Relaxed surfaces of TiGe (P213)

Miller indices refer to the conventional cell with roughly a = 5.1 Å. A slab's termination, or an adsorbate's site, needn't be the most stable one. Unless it was free, the lattice is the bulk crystal's, which may come from another functional.

A (110) slab (12 Ge and 12 Ti atoms), relaxed in r2SCAN:
24
Lattice="5.0683 0 0 0 7.1677 0 0 0 24.9805" pbc="T T F"
Ge 1.994 1.13 7.441
Ti 4.536 0.902 8.224
Ge 3.194 3.22 8.156
Ti 0.648 3.485 8.813
Ti 2.941 5.592 9.255
Ge 0.376 6.008 9.514
Ti 2.076 1.057 10.051
Ge 4.579 1.955 10.565
Ge 2.089 3.58 10.974
Ti 4.552 4.441 11.554
Ge 2.964 6.529 11.838
Ti 0.466 7.097 12.213
Ti 3 1.862 12.767
Ge 0.43 2.43 13.142
Ti 2.018 4.519 13.427
Ge 4.624 5.38 14.007
Ge 2.045 7.005 14.416
Ti 4.61 0.735 14.93
Ge 2.91 2.951 15.466
Ti 0.406 3.368 15.725
Ti 3.182 5.474 16.167
Ti 2.002 0.89 16.757
Ge 0.659 5.739 16.825
Ge 4.528 0.662 17.54
